Relaxed surfaces of Ba5Ag2Au2 (Cmce)

Miller indices refer to the conventional cell with roughly a = 17.3 Å, b = 8.9 Å, c = 8.9 Å. A slab's termination, or an adsorbate's site, needn't be the most stable one. Unless it was free, the lattice is the bulk crystal's, which may come from another functional.

A (100) slab with H added as an adsorbate (4 Ag, 4 Au, 10 Ba and 1 H atoms), relaxed in r2SCAN with the first 12 atoms held:
19
Lattice="8.8099 0 0 0 8.8728 0 0 0 22.728" pbc="T T F"
Ag 4.405 0 6.778
Ag 0 4.436 6.778
Ba 1.504 1.522 7.893
Ba 5.909 2.914 7.893
Ba 2.901 5.959 7.893
Ba 7.305 7.351 7.893
Ba 4.405 0 10.114
Au 7.71 1.106 10.114
Au 3.305 3.331 10.114
Ba 0 4.436 10.114
Au 5.505 5.542 10.114
Au 1.1 7.767 10.114
Ba 5.807 3.019 12.295
Ba 1.43 1.421 12.488
Ba 7.401 7.423 12.486
Ba 2.642 6.221 12.612
Ag 4.497 0.109 13.466
Ag 8.707 4.347 13.465
H 0.897 7.978 13.537

A (100) slab with S added as an adsorbate (4 Ag, 4 Au, 10 Ba and 1 S atoms), relaxed in r2SCAN with the first 12 atoms held:
19
Lattice="8.8099 0 0 0 8.8728 0 0 0 22.728" pbc="T T F"
Ag 4.405 0 6.778
Ag 0 4.436 6.778
Ba 1.504 1.522 7.893
Ba 5.909 2.914 7.893
Ba 2.901 5.959 7.893
Ba 7.305 7.351 7.893
Ba 4.405 0 10.114
Au 7.71 1.106 10.114
Au 3.305 3.331 10.114
Ba 0 4.436 10.114
Au 5.505 5.542 10.114
Au 1.1 7.767 10.114
Ba 7.351 7.392 12.312
Ba 5.853 2.992 12.583
Ba 2.977 5.907 12.578
Ba 1.652 1.67 12.667
Ag 8.794 4.549 13.479
Ag 4.522 8.846 13.478
S 3.415 3.467 14.12

A (100) slab with S added as an adsorbate (4 Ag, 4 Au, 10 Ba and 1 S atoms), relaxed in r2SCAN with the first 12 atoms held:
19
Lattice="8.8099 0 0 0 8.8728 0 0 0 22.728" pbc="T T F"
Ag 4.405 0 6.778
Ag 0 4.436 6.778
Ba 1.504 1.522 7.893
Ba 5.909 2.914 7.893
Ba 2.901 5.959 7.893
Ba 7.305 7.351 7.893
Ba 4.405 0 10.114
Au 7.71 1.106 10.114
Au 3.305 3.331 10.114
Ba 0 4.436 10.114
Au 5.505 5.542 10.114
Au 1.1 7.767 10.114
Ba 5.938 2.888 12.53
Ba 2.872 5.985 12.53
Ba 1.727 1.747 12.581
Ba 7.083 7.126 12.581
Ag 4.405 0 13.51
Ag 0 4.436 13.514
S 4.405 4.436 14.306

A (100) slab (4 Ag, 4 Au and 10 Ba atoms), relaxed in r2SCAN with the first 12 atoms held:
18
Lattice="8.8099 0 0 0 8.8728 0 0 0 22.728" pbc="T T F"
Ag 4.405 0 6.778
Ag 0 4.436 6.778
Ba 1.504 1.522 7.893
Ba 5.909 2.914 7.893
Ba 2.901 5.959 7.893
Ba 7.305 7.351 7.893
Ba 4.405 0 10.114
Au 7.71 1.106 10.114
Au 3.305 3.331 10.114
Ba 0 4.436 10.114
Au 5.505 5.542 10.114
Au 1.1 7.767 10.114
Ba 5.913 2.911 12.316
Ba 2.897 5.964 12.317
Ba 7.315 7.359 12.317
Ba 1.527 1.546 12.35
Ag 8.808 4.46 13.461
Ag 4.427 8.871 13.461

A (100) slab (8 Ag, 8 Au and 20 Ba atoms), relaxed in r2SCAN:
36
Lattice="8.8099 0 0 0 8.8728 0 0 0 31.3028" pbc="T T F"
Ag 4.405 0 8.038
Ag 0 4.436 8.038
Ba 1.511 1.524 9.112
Ba 5.916 2.913 9.112
Ba 2.894 5.96 9.112
Ba 7.299 7.349 9.112
Au 7.713 1.103 11.311
Au 3.308 3.334 11.311
Au 5.502 5.539 11.311
Au 1.097 7.77 11.311
Ba 4.405 0 11.367
Ba 0 4.436 11.367
Ba 1.484 1.471 13.67
Ba 5.888 2.966 13.67
Ba 2.921 5.907 13.67
Ba 7.326 7.402 13.67
Ag 4.405 0 14.833
Ag 0 4.436 14.833
Ag 0 0 16.47
Ag 4.405 4.436 16.47
Ba 5.888 1.471 17.633
Ba 1.484 2.966 17.633
Ba 7.326 5.907 17.633
Ba 2.921 7.402 17.633
Ba 0 0 19.936
Ba 4.405 4.436 19.936
Au 3.308 1.103 19.992
Au 7.713 3.334 19.992
Au 1.097 5.539 19.992
Au 5.502 7.77 19.992
Ba 5.916 1.524 22.191
Ba 1.511 2.913 22.191
Ba 7.299 5.96 22.191
Ba 2.894 7.349 22.191
Ag 0 0 23.265
Ag 4.405 4.436 23.265

A (001) slab (8 Ag, 8 Au and 20 Ba atoms), relaxed in r2SCAN with the first 18 atoms held:
36
Lattice="8.8099 0 0 -4.4049 8.5749 0 0 0 32.0403" pbc="T T F"
Ba 2.913 2.322 12.336
Ba -1.492 6.253 12.336
Au 5.488 0 12.711
Ba 0 0 13.802
Ag 0 3.464 13.802
Ag 4.405 5.111 13.802
Au 3.322 0 14.893
Ba 5.897 2.322 15.268
Ba 1.492 6.253 15.268
Ba 1.492 2.322 16.773
Ba -2.913 6.253 16.773
Au 7.727 0 17.147
Ba 4.405 0 18.238
Ag 4.405 3.464 18.238
Ag 0 5.111 18.238
Au 1.083 0 19.33
Ba 7.318 2.322 19.704
Ba 2.913 6.253 19.704
Ba 1.176 2.487 8.037
Ba 5.581 6.088 8.037
Au 7.838 0 8.737
Ba 4.548 0 8.902
Ag 4.171 3.405 9.419
Ag -0.234 5.17 9.419
Au 1.274 0 10.455
Ba 7.137 2.381 10.923
Ba 2.732 6.194 10.923
Ba 2.732 2.381 21.117
Ba -1.673 6.194 21.117
Au 5.678 0 21.586
Ag -0.234 3.405 22.621
Ag 4.171 5.17 22.621
Ba 0.143 0 23.138
Au 3.433 0 23.303
Ba 5.581 2.487 24.003
Ba 1.176 6.088 24.003

A (110) slab (16 Ag, 16 Au and 40 Ba atoms), relaxed in r2SCAN with the first 30 atoms held:
72
Lattice="9.6401 0 0 0 17.7455 0 0 0 31.4727" pbc="T T F"
Au 5.12 3.345 12.781
Au 5.12 12.218 12.781
Ba 2.218 1.466 13.349
Ba 2.218 10.338 13.349
Ag 8.696 0 13.401
Ag 8.696 8.873 13.401
Ag 0.521 4.436 14.154
Ba 6.998 5.902 14.206
Ag 0.521 13.309 14.154
Ba 6.998 14.775 14.206
Au 4.097 7.781 14.773
Au 4.097 16.654 14.773
Ba 6.349 1.466 15.471
Ba 6.349 10.338 15.471
Ba 3.602 4.436 15.736
Ba 3.602 13.309 15.736
Ba 0.855 7.407 16.002
Ba 0.855 16.28 16.002
Au 3.107 1.091 16.7
Au 3.107 9.964 16.7
Ba 0.205 2.971 17.267
Ag 6.683 4.436 17.319
Ba 0.205 11.844 17.267
Ag 6.683 13.309 17.319
Ag 8.148 0 18.072
Ba 4.986 7.407 18.124
Ag 8.148 8.873 18.072
Ba 4.986 16.28 18.124
Au 2.084 5.528 18.691
Au 2.084 14.401 18.691
Ba 0.604 10.477 7.92
Ba 5.248 7.399 8.22
Ba 4.473 16.092 8.349
Ag 2.214 6.173 8.93
Au 6.656 0.836 9.097
Au 7.327 9.81 9.275
Ag 1.543 13.544 9.258
Ba 4.154 3.066 9.446
Ba 4.566 11.805 9.464
Ag 2.695 8.747 10.033
Ba 8.956 16.28 9.985
Ag 2.48 0.054 10.363
Ba 9.063 7.321 10.468
Au 6.103 5.572 10.936
Au 6.032 14.549 10.907
Ba 8.32 2.992 11.209
Ba 8.441 12.103 11.379
Ba 5.659 8.892 11.93
Ba 5.57 17.72 11.903
Ba 2.827 14.736 12.102
Ba 2.963 5.916 12.151
Ba 4.24 11.829 19.322
Ba 4.377 3.01 19.371
Ba 1.545 8.854 19.543
Ba 1.633 0.025 19.569
Ba 8.402 5.642 20.094
Ba 8.524 14.754 20.264
Au 1.101 12.174 20.536
Au 1.172 3.197 20.566
Ba 7.78 10.424 21.004
Ag 4.724 17.692 21.11
Ag 4.508 8.998 21.44
Ba 7.888 1.465 21.487
Ba 2.637 5.941 22.009
Ba 3.05 14.68 22.027
Ag 5.66 4.201 22.215
Au 9.517 7.935 22.198
Au 0.548 16.91 22.376
Ag 4.989 11.573 22.542
Ba 2.731 1.653 23.124
Ba 1.956 10.346 23.252
Ba 6.599 7.269 23.553

A (310) slab (12 Ag, 12 Au and 30 Ba atoms), relaxed in r2SCAN:
54
Lattice="8.8728 0 0 0 15.753 0 0 0 30.0606" pbc="T T F"
Ba 1.127 2.556 7.981
Ag 8.712 15.031 8.588
Au 1.477 5.789 8.757
Ba 5.747 0.964 8.914
Ba 4.688 4.82 8.865
Ba 3.13 8.613 9.277
Ag 0.774 10.921 9.6
Au 7.705 3.788 9.851
Ba 7.782 7.567 10.059
Ba 2.661 14.03 10.217
Au 3.192 2.026 10.642
Ba 7.264 12.9 10.999
Ag 4.296 11.134 11.069
Ba 8.8 0.968 11.455
Ag 4.572 6.713 11.704
Ba 1.544 4.75 11.778
Au 5.514 15.744 12.004
Ba 5.935 3.645 12.608
Ba 1.394 10.463 12.804
Au 0.997 13.923 13.183
Ag 8.743 7.352 13.375
Ba 5.832 9.303 13.521
Ba 4.344 13.076 13.793
Ba 2.983 1.039 13.982
Ag 0.004 2.881 14.349
Au 7.702 12.127 14.359
Ba 7.385 15.553 14.986
Ba 2.948 6.812 15.075
Ag 4.441 3.731 15.712
Au 3.266 10.239 15.702
Ba 7.419 5.573 16.078
Ba 8.781 9.29 16.267
Ba 1.396 13.062 16.54
Ag 4.306 15.013 16.685
Au 5.433 8.443 16.877
Ba 5.83 11.903 17.257
Ba 1.498 2.967 17.452
Au 1.077 6.621 18.057
Ba 5.981 1.863 18.283
Ag 0.135 15.652 18.357
Ba 4.363 5.644 18.605
Ag 8.733 11.231 18.992
Ba 2.828 9.465 19.061
Au 7.629 4.586 19.419
Ba 7.098 8.335 19.844
Ba 3.346 14.798 20.002
Au 3.268 2.825 20.21
Ag 5.21 11.444 20.46
Ba 7.567 13.752 20.784
Ba 1.311 5.648 21.146
Ba 0.252 1.792 21.196
Au 5.913 0.823 21.304
Ag 4.275 7.334 21.472
Ba 5.563 4.057 22.079
